Relaxed structures from a DFT study of an O vacancy near the interface of amorphous HfO2 on amorphous InGa3Zn2O8

They can include metastable forms and reference structures, such as a clean host or a free molecule. Learned potentials proposed many of the starting structures, and made any amorphous part.

A periodic cell (Ga30Hf40In10O159Zn20), relaxed in r2SCAN:
259
Lattice="11 0 0 0 11 0 0 0 25.96" pbc="T T T"
O 6.221 8.364 0.005
Ga 0.844 4.829 0.157
O 0.651 1.386 0.485
Ga 1.768 9.37 0.57
O 4.482 5.727 0.728
O 4.24 10.984 0.679
O 10.247 5.813 0.946
O 0.404 8.124 0.894
O 3.395 8.445 0.903
Zn 4.706 1.887 1
In 9.766 2.426 1.187
O 7.669 9.939 1.278
O 1.797 5.482 1.648
Zn 7.264 0.822 1.673
O 7.154 5.797 1.693
Zn 7.031 7.929 1.773
In 9.767 9.718 1.779
O 1.073 10.368 1.989
O 6.165 2.597 2.131
Zn 5.662 4.551 2.055
Ga 4.48 9.76 2.096
Ga 1.386 1.295 2.234
O 3.128 2.046 2.24
Ga 0.483 6.723 2.279
O 8.938 7.731 2.33
In 3.456 6.737 2.442
O 9.356 0.757 2.47
Ga 8.861 5.558 2.535
O 0.519 3.009 2.623
O 8.855 3.666 2.637
Zn 2.529 3.853 2.776
O 5.217 8.069 2.842
O 5.766 0.045 2.98
O 1.715 7.795 3.144
O 4.227 4.906 3.382
O 3.355 10.142 3.518
Zn 7.436 2.832 3.616
O 10.542 5.791 3.576
Zn 4.06 1.004 3.728
Ga 1.53 9.586 3.731
O 10.323 9.493 3.937
O 1.121 0.727 4.126
Ga 0.085 4.066 4.175
O 8.115 5.988 4.283
In 10.052 0.53 4.479
In 9.041 7.855 4.487
Ga 6.74 10.625 4.462
O 1.903 4.397 4.608
Ga 5.417 7.868 4.709
O 7.091 8.862 4.7
O 8.033 0.972 4.897
O 3.5 6.955 4.875
O 6.563 3.512 5.136
Ga 3.505 5.104 5.183
O 3.635 1.954 5.288
Ga 7.162 5.157 5.565
O 1.61 9.298 5.602
O 5.861 6.422 5.725
O 5.87 0.267 5.953
In 1.879 1.184 6.055
Zn 4.996 2.886 6.212
Ga 2.782 8.042 6.161
O 9.742 7.86 6.445
O 4.595 8.704 6.366
O 10.773 0.266 6.52
Ga 10.465 3.504 6.525
Ga 7.446 1.169 6.729
Zn 0.027 9.255 6.744
O 4.072 4.544 6.86
Ga 4.765 10.397 7.115
O 0.928 2.576 7.302
O 7.892 5.222 7.277
O 9.069 2.376 7.377
O 10.482 5.111 7.449
Zn 5.69 7.247 7.422
O 3.043 10.992 7.403
O 6.289 2.342 7.58
Ga 9.119 6.609 7.644
O 2.054 7.419 7.726
O 8.301 10.821 7.767
Ga 9.904 0.761 8.127
O 7.427 7.68 8.23
Zn 0.924 5.889 8.315
In 7.728 3.617 8.644
O 5.79 10.424 8.62
O 0.44 9.787 8.655
Ga 4.218 4.673 8.796
Ga 7.467 9.459 8.846
O 4.568 6.658 8.889
Ga 2.219 10.328 8.921
Zn 1.722 2.697 8.982
O 3.736 2.881 9.128
Zn 5.476 1.546 9.18
O 10.207 6.951 9.232
Ga 2.871 7.394 9.47
O 6.027 4.615 9.612
O 2.384 5.48 9.619
O 3.489 9.178 9.595
O 1.94 0.792 9.949
O 9.918 1.063 9.974
O 7.208 2.052 10.044
Ga 10.728 8.715 10.021
O 8.952 9.383 10.126
In 6.336 6.652 10.195
O 8.87 4.181 10.429
O 6.436 8.844 10.479
O 1.358 7.852 10.615
Ga 9.566 5.889 10.674
Ga 4.889 9.911 10.682
O 4.84 0.736 10.781
O 1.139 3.158 10.752
Ga 8.327 0.937 10.985
Zn 0.472 0.47 11.107
In 3.287 2.012 11.182
O 8.161 6.88 11.185
Ga 1.853 4.816 11.423
Zn 7.203 3.481 11.504
O 3.552 4.034 11.689
O 10.98 5.339 11.691
Ga 7.959 8.824 11.679
O 0.085 9.624 11.844
O 5.078 6.705 11.869
In 10.261 3.164 12.005
O 7.697 10.7 12.194
O 4.55 9.411 12.403
O 8.345 2.118 12.472
Ga 4.744 5.076 12.52
Ga 1.145 8.055 12.496
O 10.968 1.302 12.794
O 2.113 6.331 12.83
O 2.797 0.949 12.912
O 6.254 4.141 12.961
Zn 5.7 8.075 13.194
O 1.284 3.733 13.325
O 10.598 7.426 13.413
O 7.604 8.267 13.376
Zn 10.367 10.425 13.452
Zn 3.456 10.241 13.631
O 9.708 4.205 13.81
Hf 0.247 5.532 13.873
Hf 7.405 0.813 14.065
Hf 1.546 1.948 14.086
O 2.116 8.631 14.056
O 4.304 5.245 14.37
Zn 8.926 7.473 14.53
O 5.715 2.027 14.68
Hf 3.179 6.924 14.707
O 8.916 10.685 14.716
Hf 5.75 4.019 15.026
O 4.918 7.946 14.967
O 0.527 10.802 15.044
O 8.451 2.141 15.324
O 6.123 10.621 15.264
O 1.658 5.671 15.37
O 3.01 2.436 15.489
O 3.301 10.579 15.532
O 7.331 5.068 15.592
O 10.069 5.957 15.618
O 0.372 2.207 15.742
Hf 9.136 4.086 15.807
Hf 9.926 0.85 16.097
Hf 4.595 0.999 16.098
O 7.942 7.886 16.15
Hf 1.561 9.464 16.143
Hf 6.157 8.866 16.419
O 2.695 7.674 16.599
O 10.989 8.113 16.701
O 5.401 3.926 17.009
Hf 1.813 2.987 17.142
O 10.948 4.12 17.061
Hf 0.678 6.21 17.082
O 5.467 7.18 17.544
O 10.105 10.381 17.49
O 5.935 1.2 17.604
O 8.431 4.266 17.721
Hf 9.125 8.489 17.735
Hf 6.839 5.623 17.79
O 9.501 1.829 17.878
O 3.483 1.871 17.883
O 4.934 9.703 17.929
O 7.484 9.696 17.895
O 2.137 10.09 17.892
O 2.173 4.816 18.016
Hf 3.674 8.072 18.431
O 1.03 1.776 18.551
O 8.226 6.839 18.678
Hf 5.263 2.837 18.789
Hf 10.04 3.639 18.902
O 10.739 5.755 18.912
O 1.637 7.503 18.982
Hf 10.046 0.409 19.247
Hf 6.385 10.926 19.205
Hf 2.656 0.495 19.309
O 6.05 4.766 19.402
O 10.116 8.429 19.541
O 3.819 6.446 19.666
O 6.898 2.09 19.794
Hf 1.762 5.607 19.92
O 4.61 0.921 19.987
O 3.236 9.411 20.093
O 8.337 10.797 20.118
O 0.75 10.78 20.177
O 0.714 3.885 20.337
O 8.844 4.516 20.281
O 4.166 3.427 20.422
Hf 9.441 6.49 20.447
O 9.845 2.07 20.456
Hf 0.949 8.762 20.505
O 6.109 9.725 20.908
O 2.346 1.58 21.139
Hf 4.724 5.31 21.162
Hf 7.597 3.232 21.288
O 0.383 6.779 21.271
O 8.03 7.664 21.322
Hf 0.543 2.265 21.537
O 2.642 5.581 21.742
Hf 8.06 9.612 21.794
Hf 4.348 9.034 21.864
O 10.238 9.439 21.93
Hf 4.199 1.992 21.989
O 6.619 4.887 21.966
O 5.258 7.163 22.01
O 2.255 8.428 22.145
O 6.213 2.127 22.514
O 9.111 5.706 22.516
O 4.232 10.951 22.533
O 8.707 2.754 22.921
O 4.221 3.948 22.89
Hf 7.199 6.659 22.951
O 0.487 3.436 23.144
Hf 1.603 6.752 23.067
O 0.387 0.912 23.249
O 7.085 8.709 23.445
O 8.622 10.728 23.481
Hf 10.622 10.124 23.73
Hf 9.664 4.312 23.838
O 3.149 1.695 24.024
O 0.333 8.194 23.999
O 4.207 8.91 24.02
Hf 7.091 2.199 24.422
O 3.056 6.326 24.407
O 0.269 5.769 24.5
O 5.746 5.947 24.453
Hf 3.908 10.851 24.569
O 6.061 0.298 24.727
Hf 1.256 2.121 24.701
Hf 4.114 4.453 24.77
O 8.389 6.723 24.764
O 7.976 3.989 24.957
O 1.878 10.339 24.983
Hf 7.45 9.89 25.121
Hf 4.574 7.434 25.349
O 5.396 2.988 25.409
Hf 10.158 7.331 25.398
O 10.634 3.469 25.547
O 2.301 3.792 25.459
O 9.562 9.405 25.479
Zn 7.18 5.511 25.787
O 8.214 1.372 25.927

A periodic cell (Ga30Hf40In10O159Zn20, charge +1, net moment 1 μB), relaxed in r2SCAN:
259
Lattice="11 0 0 0 11 0 0 0 25.96" pbc="T T T"
O 6.227 8.355 0.023
Ga 0.87 4.825 0.151
O 0.659 1.349 0.456
Ga 1.795 9.366 0.551
O 4.274 10.986 0.679
O 4.506 5.727 0.769
O 0.404 8.148 0.888
O 3.416 8.444 0.91
Zn 4.772 1.883 0.996
O 10.258 5.824 0.957
In 9.8 2.418 1.179
O 7.693 9.944 1.27
Zn 7.293 0.821 1.661
O 1.803 5.486 1.656
O 7.178 5.741 1.71
Zn 7.034 7.941 1.774
In 9.782 9.725 1.756
O 1.119 10.364 1.982
O 6.255 2.62 2.146
Zn 5.649 4.542 2.076
Ga 4.494 9.76 2.089
Ga 1.442 1.265 2.183
O 3.177 2.028 2.219
Ga 0.518 6.766 2.245
O 8.921 7.733 2.331
O 9.378 0.771 2.478
O 0.59 3.01 2.502
Ga 8.875 5.632 2.539
In 3.482 6.726 2.459
Zn 2.558 3.824 2.746
O 9.076 3.707 2.837
O 5.229 8.063 2.864
O 5.793 0.054 2.962
O 1.759 7.808 3.128
O 4.174 4.857 3.412
O 3.386 10.158 3.523
Zn 7.515 2.843 3.633
O 10.571 5.894 3.585
Zn 4.107 1.014 3.722
Ga 1.569 9.587 3.715
Ga 0.038 4.12 3.915
O 10.357 9.489 3.903
O 1.131 0.773 4.098
O 8.15 6.014 4.305
Ga 6.766 10.643 4.443
In 10.078 0.504 4.479
In 9.068 7.881 4.493
O 1.792 4.288 4.615
Ga 5.462 7.883 4.718
O 7.123 8.885 4.694
O 8.067 0.983 4.907
O 3.461 6.89 4.906
O 6.603 3.538 5.129
Ga 3.4 5.048 5.196
O 3.672 1.992 5.262
Ga 7.189 5.18 5.577
O 1.631 9.313 5.583
O 5.889 6.442 5.737
O 5.879 0.276 5.928
In 1.923 1.197 6.014
Ga 2.785 8.036 6.149
Zn 5.037 2.918 6.197
O 4.598 8.71 6.33
O 10.815 0.298 6.518
O 9.741 7.922 6.457
Ga 7.449 1.145 6.729
Ga 10.511 3.507 6.71
Zn 0.073 9.266 6.748
O 4.045 4.535 6.855
Ga 4.772 10.402 7.089
O 1.033 2.631 7.266
O 7.951 5.22 7.28
O 10.558 5.209 7.3
O 3.053 0.004 7.387
O 9.133 2.388 7.415
Zn 5.669 7.257 7.427
O 6.323 2.345 7.566
Ga 9.094 6.674 7.642
O 2.045 7.49 7.737
O 8.321 10.816 7.753
Ga 9.932 0.699 8.151
O 7.422 7.691 8.213
Zn 0.927 5.95 8.326
O 5.806 10.442 8.582
In 7.714 3.627 8.657
O 0.427 9.833 8.66
Ga 4.203 4.68 8.794
Ga 7.46 9.464 8.843
O 4.558 6.675 8.887
Ga 2.231 10.345 8.913
Zn 1.767 2.684 8.991
O 3.764 2.875 9.128
Zn 5.483 1.545 9.171
O 10.212 6.937 9.213
Ga 2.876 7.414 9.476
O 6.017 4.635 9.577
O 2.384 5.489 9.604
O 3.494 9.199 9.601
O 1.955 0.805 9.946
O 9.927 1.054 9.982
O 7.21 2.058 10.046
Ga 10.732 8.732 10.029
O 8.952 9.376 10.112
In 6.325 6.656 10.2
O 8.873 4.186 10.418
O 6.432 8.856 10.466
O 1.353 7.857 10.605
O 1.132 3.17 10.731
Ga 9.564 5.893 10.678
Ga 4.886 9.912 10.709
O 4.855 0.734 10.777
Ga 8.334 0.943 10.989
Zn 0.493 0.48 11.117
In 3.314 2.014 11.197
O 8.158 6.891 11.164
Ga 1.851 4.818 11.421
Zn 7.222 3.479 11.524
O 3.557 4.043 11.667
O 10.98 5.346 11.687
Ga 7.958 8.83 11.676
O 0.091 9.628 11.839
O 5.072 6.711 11.868
In 10.273 3.167 12.012
O 7.703 10.701 12.19
O 4.556 9.408 12.421
O 8.358 2.12 12.472
Ga 4.74 5.081 12.523
Ga 1.147 8.055 12.498
O 10.976 1.304 12.795
O 2.116 6.334 12.821
O 2.8 0.945 12.909
O 6.253 4.148 12.956
Zn 5.708 8.069 13.206
O 1.29 3.734 13.309
O 10.598 7.427 13.407
O 7.611 8.261 13.37
Zn 10.377 10.428 13.454
Zn 3.455 10.238 13.645
O 9.714 4.207 13.809
Hf 0.252 5.534 13.874
Hf 7.412 0.809 14.074
Hf 1.554 1.95 14.09
O 2.118 8.631 14.057
O 4.308 5.246 14.368
Zn 8.931 7.472 14.533
O 5.723 2.03 14.68
Hf 3.185 6.927 14.711
O 8.926 10.681 14.717
Hf 5.758 4.022 15.028
O 4.924 7.945 14.973
O 0.543 10.811 15.041
O 8.459 2.138 15.324
O 6.131 10.621 15.263
O 1.666 5.67 15.367
O 3.017 2.437 15.488
O 3.306 10.579 15.541
O 7.343 5.065 15.592
O 10.08 5.954 15.618
O 0.374 2.218 15.737
Hf 9.148 4.082 15.811
Hf 9.937 0.851 16.096
Hf 4.604 0.999 16.1
O 7.951 7.879 16.153
Hf 1.563 9.466 16.152
Hf 6.168 8.866 16.423
O 2.701 7.675 16.6
O 10.998 8.109 16.701
O 5.409 3.933 17.008
Hf 1.823 2.988 17.144
O 10.961 4.121 17.067
Hf 0.691 6.207 17.083
O 5.479 7.185 17.548
O 10.13 10.38 17.486
O 5.95 1.205 17.601
O 8.443 4.268 17.726
Hf 9.139 8.488 17.734
Hf 6.853 5.629 17.789
O 9.514 1.83 17.876
O 3.496 1.87 17.882
O 4.947 9.709 17.929
O 7.502 9.702 17.888
O 2.15 10.079 17.901
O 2.188 4.816 18.017
Hf 3.685 8.077 18.431
O 1.044 1.773 18.553
O 8.242 6.842 18.682
Hf 5.277 2.84 18.785
Hf 10.052 3.641 18.905
O 10.754 5.756 18.917
O 1.652 7.502 18.986
Hf 10.062 0.409 19.243
Hf 6.4 10.927 19.198
Hf 2.673 0.492 19.308
O 6.065 4.769 19.401
O 10.132 8.43 19.542
O 3.834 6.449 19.668
O 6.912 2.092 19.793
Hf 1.779 5.607 19.92
O 4.627 0.921 19.987
O 3.253 9.41 20.098
O 8.351 10.796 20.116
O 0.764 10.783 20.182
O 0.732 3.883 20.338
O 8.863 4.52 20.292
O 4.182 3.426 20.419
Hf 9.459 6.494 20.448
O 9.858 2.07 20.454
Hf 0.966 8.764 20.503
O 6.124 9.718 20.896
O 2.368 1.571 21.14
Hf 4.742 5.309 21.153
Hf 7.615 3.228 21.284
O 0.4 6.78 21.277
O 8.043 7.66 21.329
Hf 0.564 2.257 21.525
O 2.66 5.581 21.746
Hf 8.068 9.61 21.785
Hf 4.37 9.029 21.863
O 10.247 9.437 21.927
Hf 4.223 1.986 21.979
O 6.636 4.884 21.968
O 5.273 7.155 22.016
O 2.275 8.428 22.15
O 6.234 2.128 22.52
O 9.128 5.713 22.537
O 4.267 10.946 22.536
O 8.728 2.743 22.92
O 4.237 3.94 22.888
Hf 7.208 6.654 22.951
O 0.514 3.426 23.142
Hf 1.623 6.753 23.063
O 0.408 0.906 23.242
O 7.073 8.709 23.434
O 8.63 10.722 23.481
Hf 10.632 10.124 23.72
Hf 9.692 4.298 23.826
O 3.178 1.694 24.026
O 0.348 8.196 24
O 4.23 8.904 24.028
Hf 7.123 2.204 24.417
O 3.064 6.312 24.427
O 0.283 5.767 24.506
O 5.751 5.936 24.469
Hf 3.939 10.85 24.566
O 6.103 0.304 24.745
Hf 1.283 2.113 24.686
Hf 4.132 4.44 24.76
O 8.378 6.762 24.783
O 8.001 4.003 24.945
O 1.917 10.336 24.974
Hf 7.462 9.862 25.105
O 5.428 2.993 25.422
Hf 10.165 7.328 25.384
Hf 4.579 7.426 25.352
O 2.324 3.782 25.471
O 9.575 9.407 25.474
O 10.654 3.472 25.551
Zn 7.193 5.511 25.79
O 8.25 1.423 25.952

A periodic cell (Ga30Hf40In10O159Zn20, charge +2), relaxed in r2SCAN:
259
Lattice="11 0 0 0 11 0 0 0 25.96" pbc="T T T"
Ga 0.873 4.82 0.075
O 5.673 8.775 0.282
O 0.65 1.238 0.396
Ga 1.64 9.242 0.396
O 4.052 0.004 0.647
O 0.44 7.837 0.568
O 9.887 5.747 0.706
O 4.267 5.725 0.791
O 3.187 8.309 0.911
Zn 4.602 1.849 1.046
In 9.637 2.285 1.082
O 7.77 9.578 1.241
Zn 7.319 0.436 1.635
O 7.084 5.917 1.631
Zn 6.913 7.868 1.655
In 9.839 9.657 1.71
O 1.448 5.323 1.771
Ga 4.503 9.568 1.835
O 0.97 10.173 1.88
Zn 5.532 4.722 1.965
Ga 1.352 1.158 2.137
Ga 0.095 6.847 2.155
O 3.042 1.879 2.334
O 8.538 3.576 2.33
O 9.253 0.6 2.367
O 5.589 2.837 2.394
Ga 8.743 5.418 2.449
O 9.339 7.683 2.391
In 3.189 6.685 2.486
O 0.15 2.586 2.635
O 5.171 7.911 2.829
O 5.848 10.931 2.858
Ga 0.611 4.239 3.17
O 1.432 7.681 3.185
Zn 7.217 2.75 3.393
O 10.399 5.554 3.411
O 3.368 9.9 3.378
O 4.221 5 3.514
Zn 4.08 0.657 3.72
Zn 3.438 3.194 3.7
Ga 1.458 9.511 3.69
O 1.134 0.529 3.997
O 10.274 9.556 4.073
O 7.993 6.054 4.189
In 10.033 0.636 4.369
Ga 6.83 10.615 4.415
O 1.8 4.098 4.517
In 9.064 7.86 4.477
O 7.975 1.087 4.651
Ga 5.414 7.91 4.664
O 7.088 8.835 4.703
O 3.478 7.157 4.87
O 3.617 1.845 5.191
O 6.787 3.45 5.16
Ga 4.107 5.462 5.283
Ga 7.343 5.117 5.569
O 1.617 9.45 5.654
O 5.865 0.363 5.803
O 5.787 6.26 5.755
In 1.897 0.714 5.957
Ga 7.03 1.897 6.212
Ga 2.81 8.21 6.242
Ga 1.551 4.126 6.321
O 9.859 7.693 6.38
O 4.734 8.685 6.415
O 10.753 0.501 6.45
O 3.4 4.612 6.685
Zn 10.713 9.423 6.777
Zn 4.005 2.716 7.017
O 1.752 2.453 7.118
Ga 5.018 10.395 7.099
O 0.229 4.874 7.226
O 8.526 2.145 7.339
O 8.113 5.183 7.258
O 3.277 10.924 7.436
Zn 5.632 7.199 7.491
O 5.889 2.547 7.566
O 8.814 10.122 7.606
Ga 9.024 6.752 7.677
O 2.258 7.501 7.814
Ga 9.571 0.754 7.947
O 7.396 7.584 8.275
Zn 0.982 6.095 8.373
O 6.124 10.475 8.523
O 0.609 9.701 8.6
In 7.701 3.598 8.653
Ga 7.656 9.383 8.84
Ga 2.346 10.298 8.925
Zn 1.542 2.67 8.956
O 4.651 6.566 9.03
Zn 5.646 1.4 9.11
O 3.675 2.975 9.089
O 10.232 6.851 9.142
Ga 4.202 4.675 9.573
Ga 2.969 7.426 9.578
O 3.615 9.181 9.699
O 9.831 1.032 9.829
O 2.419 5.583 9.807
O 1.921 0.787 9.879
O 6.137 4.607 9.896
Ga 10.839 8.775 10.014
O 7.194 2.066 10.055
O 9.063 9.275 10.199
In 6.413 6.701 10.315
O 8.929 4.161 10.382
O 6.53 8.877 10.497
O 4.797 0.71 10.64
Ga 9.606 5.87 10.646
O 1.369 7.864 10.645
O 1.183 3.169 10.731
Ga 4.987 9.909 10.794
Zn 0.392 0.505 10.982
Ga 8.344 0.993 10.992
In 3.254 1.984 11.095
O 8.244 6.868 11.243
Zn 7.181 3.552 11.496
O 3.724 4.125 11.498
Ga 1.854 4.824 11.517
O 10.978 5.337 11.722
Ga 8.052 8.85 11.733
O 5.08 6.764 11.94
O 0.169 9.69 11.869
In 10.236 3.215 12.031
O 7.766 10.733 12.2
O 8.336 2.179 12.468
Ga 1.163 8.098 12.526
O 4.714 9.523 12.524
Ga 4.793 5.124 12.61
O 0.009 1.363 12.706
O 2.862 1.015 12.891
O 2.147 6.358 12.86
O 6.314 4.209 13.028
O 1.409 3.789 13.256
Zn 5.774 8.105 13.275
O 10.643 7.443 13.445
O 7.668 8.286 13.408
Zn 10.432 10.523 13.44
Zn 3.474 10.297 13.642
O 9.776 4.205 13.877
Hf 0.278 5.556 13.905
Hf 7.435 0.845 14.092
Hf 1.573 1.978 14.064
O 2.163 8.67 14.062
O 4.315 5.227 14.421
Zn 8.977 7.469 14.552
O 5.735 2.065 14.719
Hf 3.206 6.943 14.732
O 8.992 10.755 14.712
O 4.95 7.936 15.006
O 0.632 10.949 15.025
Hf 5.827 4.045 15.07
O 6.169 10.65 15.261
O 8.447 2.186 15.352
O 1.696 5.66 15.388
O 2.996 2.414 15.496
O 3.356 10.582 15.543
O 0.321 2.379 15.655
O 7.404 5.086 15.662
O 10.119 5.972 15.658
Hf 9.218 4.093 15.893
Hf 9.979 0.94 16.09
Hf 4.624 1.015 16.125
O 7.965 7.922 16.133
Hf 1.594 9.524 16.131
Hf 6.182 8.907 16.426
O 2.699 7.694 16.602
O 0.028 8.165 16.646
Hf 1.835 3.035 17.14
O 5.447 4.03 17.065
Hf 0.748 6.271 17.09
O 10.989 4.148 17.152
O 10.194 10.445 17.449
O 5.991 1.267 17.602
O 5.499 7.236 17.584
Hf 9.172 8.587 17.644
O 8.473 4.349 17.832
Hf 6.832 5.655 17.806
O 7.542 9.787 17.832
O 3.54 1.927 17.886
O 9.539 1.896 17.88
O 4.965 9.774 17.901
O 2.213 10.074 17.888
O 2.234 4.864 18.012
Hf 3.692 8.128 18.442
O 1.082 1.743 18.47
O 8.233 6.952 18.649
Hf 5.313 2.871 18.809
O 10.774 5.804 18.888
Hf 10.06 3.696 18.98
O 1.658 7.538 18.979
Hf 10.09 0.447 19.233
Hf 6.431 10.964 19.184
Hf 2.712 0.513 19.282
O 6.134 4.803 19.482
O 10.138 8.511 19.471
O 3.851 6.49 19.69
O 6.952 2.159 19.821
Hf 1.797 5.64 19.911
O 4.671 0.946 19.982
O 3.277 9.446 20.096
O 0.808 10.819 20.131
O 8.368 10.828 20.103
O 0.785 3.885 20.286
Hf 9.464 6.648 20.264
O 9.901 2.099 20.448
O 4.222 3.438 20.443
O 8.993 4.649 20.545
Hf 0.983 8.817 20.52
O 6.151 9.652 20.782
O 2.395 1.582 21.112
Hf 4.745 5.319 21.178
O 0.355 6.78 21.249
Hf 7.574 3.325 21.333
Hf 0.598 2.276 21.524
O 8.203 7.601 21.541
O 2.652 5.561 21.73
Hf 8.085 9.615 21.746
O 10.293 9.522 21.832
Hf 4.401 9.038 21.857
Hf 4.225 1.979 21.99
O 6.664 4.978 22.078
O 5.223 7.139 22.059
O 2.27 8.414 22.109
O 6.224 2.147 22.539
O 4.321 10.936 22.514
O 8.679 2.776 22.934
O 4.239 3.946 22.913
Hf 1.586 6.729 23.032
O 0.526 3.417 23.14
Hf 7.053 6.806 23.099
O 0.392 0.919 23.196
O 6.777 8.865 23.284
O 8.628 10.597 23.468
O 8.965 5.96 23.567
Hf 10.701 10.09 23.697
O 0.206 8.103 23.818
O 3.179 1.637 23.996
Hf 9.7 4.162 23.968
O 4.098 8.847 23.997
O 3.031 6.275 24.395
Hf 6.997 2.124 24.469
O 0.343 5.699 24.484
O 5.745 5.975 24.617
Hf 3.949 10.793 24.552
O 6.048 0.22 24.744
Hf 1.297 2.045 24.674
Hf 4.095 4.42 24.79
O 1.791 10.241 24.834
O 7.893 7.53 25.14
Hf 7.49 9.713 25.067
O 8.019 3.821 25.152
Hf 9.95 7.236 25.159
O 5.37 2.944 25.445
Hf 4.431 7.418 25.386
O 9.684 9.453 25.447
O 2.318 3.732 25.469
O 10.694 3.373 25.58
Zn 7.359 5.495 25.743
O 8.104 1.176 25.952
